Relaxed structures from a DFT study of the Lomer edge dislocation in SiC (F-43m)

They can include metastable forms and reference structures, such as a clean host or a free molecule. Learned potentials proposed many of the starting structures, and made any amorphous part.

A clean dipole's atoms and cell (140 C and 140 Si atoms), relaxed in r2SCAN:
280
Lattice="15.8586 -15.4554 -1.5703 15.0635 15.4554 1.5399 0 0 6.1609" pbc="T T T"
Si 15.752 -14.918 -0.016
C 14.294 -13.792 -0.013
C 17.371 -13.811 -0.017
Si 12.997 -10.505 -0.008
Si 16.066 -10.494 -0.012
Si 19.16 -10.478 -0.012
C 11.502 -9.412 -0.005
C 14.549 -9.415 -0.008
C 17.636 -9.36 -0.011
C 20.746 -9.35 -0.004
Si 6.87 -6.266 0.002
Si 9.951 -6.295 -0.001
Si 12.987 -6.231 -0.004
Si 16.032 -6.095 -0.008
Si 19.18 -5.93 -0.012
Si 22.357 -5.922 -0.015
C 8.405 -5.287 0.001
C 11.438 -5.216 -0.002
C 5.397 -5.138 0.004
C 14.436 -5.066 -0.005
C 17.518 -4.921 -0.008
C 23.972 -4.833 -0.017
C 20.753 -4.739 -0.013
Si 9.578 -2.228 0.002
Si 7.226 -2.077 0.004
Si 12.513 -1.945 0
Si 4.267 -1.759 0.008
Si 15.442 -1.702 -0.002
Si 29.029 -1.661 -0.016
Si 18.531 -1.571 -0.005
Si 25.913 -1.599 -0.014
Si 22.712 -1.235 -0.016
C 10.928 -1.002 0.003
C 5.949 -0.708 0.007
C 2.832 -0.59 0.011
C 13.77 -0.633 0
C 27.574 -0.526 -0.014
C 16.733 -0.439 -0.002
C 24.509 -0.4 -0.011
C 19.358 -0.018 -0.001
C 8.874 0.712 0.709
C 7.777 1.499 1.441
Si 14.41 -12.699 1.528
Si 17.49 -12.71 1.525
C 12.939 -11.58 1.531
C 16 -11.593 1.528
C 19.107 -11.604 1.524
Si 11.507 -8.365 1.535
Si 14.565 -8.334 1.531
Si 17.652 -8.24 1.528
Si 20.76 -8.202 1.525
C 9.977 -7.319 1.537
C 13.027 -7.288 1.534
C 16.08 -7.191 1.531
C 19.204 -7.067 1.528
C 22.344 -7.079 1.524
Si 8.376 -4.282 1.545
Si 11.359 -4.185 1.544
Si 5.442 -4.08 1.545
Si 14.319 -3.995 1.545
Si 17.404 -3.824 1.534
Si 24.019 -3.691 1.524
Si 20.743 -3.583 1.529
C 6.968 -3.107 1.546
C 4.076 -2.846 1.549
C 15.714 -2.788 1.538
C 25.74 -2.694 1.526
C 18.866 -2.625 1.534
C 22.459 -2.457 1.525
Si 10.521 0.081 1.454
Si 6.104 0.415 1.53
Si 2.983 0.511 1.55
Si 13.433 0.457 1.537
Si 16.397 0.641 1.538
Si 27.755 0.568 1.527
Si 24.76 0.682 1.53
Si 21.976 0.757 1.537
Si 19.181 0.936 1.539
C 11.692 1.503 1.538
C 4.632 1.59 1.546
C 14.751 1.705 1.541
C 26.341 1.729 1.53
C 23.421 1.905 1.535
C 17.637 1.952 1.541
C 20.608 2.009 1.541
Si 12.8 4.937 1.547
Si 25.019 5.014 1.535
Si 15.872 5.058 1.544
Si 18.93 5.098 1.542
Si 21.981 5.104 1.539
C 14.3 6.1 1.547
C 17.379 6.144 1.544
C 20.438 6.141 1.541
C 23.517 6.106 1.538
Si 18.922 9.303 1.545
Si 12.801 9.383 1.55
Si 15.897 9.375 1.547
C 14.396 10.479 1.55
C 17.465 10.453 1.547
C 9.824 -3.214 1.553
C 12.724 -2.974 1.553
Si 9.63 4.832 1.552
Si 6.426 4.944 1.568
C 8.043 6.02 1.558
C 11.183 6.001 1.552
Si 9.663 9.441 1.552
C 11.288 10.509 1.552
Si 16.26 13.767 1.551
C 14.803 14.898 1.554
Si 15.752 -14.918 3.065
C 14.294 -13.792 3.068
C 17.371 -13.812 3.065
Si 12.997 -10.504 3.072
Si 16.066 -10.493 3.068
Si 19.16 -10.478 3.063
C 11.502 -9.411 3.075
C 14.549 -9.413 3.072
C 17.635 -9.359 3.067
C 20.745 -9.35 3.053
Si 6.869 -6.269 3.082
Si 9.951 -6.299 3.079
Si 12.99 -6.236 3.076
Si 16.037 -6.1 3.073
Si 19.181 -5.931 3.07
Si 22.357 -5.922 3.066
C 8.404 -5.295 3.081
C 11.443 -5.225 3.079
C 5.397 -5.139 3.084
C 14.446 -5.078 3.076
C 17.52 -4.922 3.074
C 23.973 -4.833 3.065
C 20.754 -4.74 3.069
Si 9.532 -2.2 3.082
Si 7.197 -2.065 3.084
Si 12.433 -1.891 3.081
Si 4.264 -1.752 3.088
Si 15.424 -1.704 3.078
Si 29.028 -1.661 3.064
Si 18.525 -1.573 3.076
Si 25.913 -1.599 3.067
Si 22.711 -1.235 3.065
C 10.735 -0.85 3.083
C 5.952 -0.678 3.088
C 2.83 -0.587 3.091
C 13.724 -0.62 3.081
C 27.573 -0.526 3.067
C 16.712 -0.436 3.078
C 24.509 -0.4 3.069
C 19.348 -0.017 3.08
Si 8.004 2.536 3.089
Si 11.437 2.59 3.085
Si 4.757 2.7 3.092
Si 14.543 2.791 3.083
Si 26.436 2.811 3.071
Si 23.455 2.95 3.076
Si 17.514 2.978 3.082
Si 20.535 3.032 3.081
C 9.673 3.633 3.088
C 6.424 3.75 3.091
C 12.882 3.819 3.086
C 15.941 3.998 3.084
C 24.997 3.966 3.075
C 18.986 4.064 3.082
C 22.008 4.087 3.079
Si 11.182 7.146 3.089
Si 23.499 7.13 3.078
Si 8.051 7.184 3.092
Si 14.298 7.192 3.087
Si 17.368 7.201 3.085
Si 20.415 7.167 3.082
C 18.899 8.249 3.084
C 21.951 8.165 3.081
C 9.631 8.301 3.092
C 12.751 8.273 3.09
C 15.848 8.289 3.087
Si 17.557 11.542 3.089
Si 11.376 11.616 3.093
Si 14.496 11.577 3.091
C 13.018 12.698 3.094
C 16.102 12.673 3.091
Si 14.408 -12.699 4.608
Si 17.482 -12.708 4.605
C 12.937 -11.58 4.611
C 15.994 -11.592 4.608
C 19.088 -11.597 4.605
Si 11.507 -8.365 4.617
Si 14.565 -8.334 4.613
Si 17.654 -8.242 4.61
Si 20.77 -8.215 4.606
C 9.977 -7.319 4.62
C 13.027 -7.288 4.617
C 16.081 -7.192 4.614
C 19.209 -7.074 4.609
C 22.346 -7.084 4.605
Si 8.376 -4.283 4.619
Si 11.359 -4.185 4.614
Si 5.442 -4.08 4.625
Si 14.319 -3.995 4.609
Si 17.403 -3.823 4.613
Si 24.019 -3.691 4.605
Si 20.743 -3.582 4.609
C 9.824 -3.214 4.61
C 6.968 -3.107 4.622
C 12.724 -2.973 4.606
C 4.076 -2.846 4.627
C 15.713 -2.788 4.616
C 25.741 -2.694 4.606
C 18.866 -2.624 4.615
C 22.458 -2.457 4.605
Si 6.104 0.415 4.647
Si 2.983 0.51 4.634
Si 13.433 0.457 4.627
Si 16.397 0.641 4.621
Si 27.755 0.568 4.608
Si 24.76 0.681 4.611
Si 21.976 0.757 4.619
Si 19.181 0.936 4.621
C 11.692 1.503 4.632
C 4.632 1.59 4.636
C 14.75 1.705 4.623
C 26.341 1.729 4.611
C 23.421 1.905 4.616
C 17.637 1.952 4.621
C 20.608 2.009 4.621
Si 9.63 4.832 4.627
Si 6.426 4.944 4.616
Si 12.8 4.937 4.625
Si 25.019 5.014 4.616
Si 15.872 5.058 4.624
Si 18.93 5.098 4.623
Si 21.981 5.105 4.62
C 8.043 6.02 4.625
C 11.183 6.001 4.626
C 14.3 6.1 4.626
C 17.38 6.144 4.625
C 20.438 6.142 4.622
C 23.517 6.107 4.619
Si 18.921 9.302 4.625
Si 9.663 9.441 4.633
Si 12.801 9.383 4.631
Si 15.896 9.375 4.628
C 11.288 10.509 4.633
C 14.396 10.479 4.631
C 17.464 10.452 4.628
Si 16.259 13.768 4.632
C 14.802 14.898 4.634
Si 10.52 0.081 4.714
C 7.776 1.5 4.735
C 8.874 0.713 5.463
Si 11.416 2.612 6.166
Si 4.731 2.719 6.172
Si 7.841 2.75 6.169
Si 14.539 2.792 6.163
Si 26.435 2.811 6.152
Si 23.455 2.95 6.156
Si 17.512 2.978 6.162
Si 20.534 3.032 6.161
C 9.626 3.689 6.169
C 12.875 3.827 6.166
C 6.332 3.867 6.172
C 15.938 3.998 6.164
C 24.996 3.966 6.155
C 18.985 4.063 6.162
C 22.007 4.087 6.159
Si 11.181 7.142 6.17
Si 23.499 7.13 6.16
Si 8.053 7.176 6.173
Si 14.297 7.191 6.168
Si 17.368 7.201 6.165
Si 20.415 7.167 6.163
C 18.899 8.249 6.165
C 21.951 8.165 6.163
C 9.631 8.297 6.172
C 12.75 8.271 6.17
C 15.848 8.289 6.168
Si 17.557 11.542 6.168
Si 11.376 11.617 6.174
Si 14.497 11.577 6.171
C 13.018 12.698 6.174
C 16.102 12.674 6.171
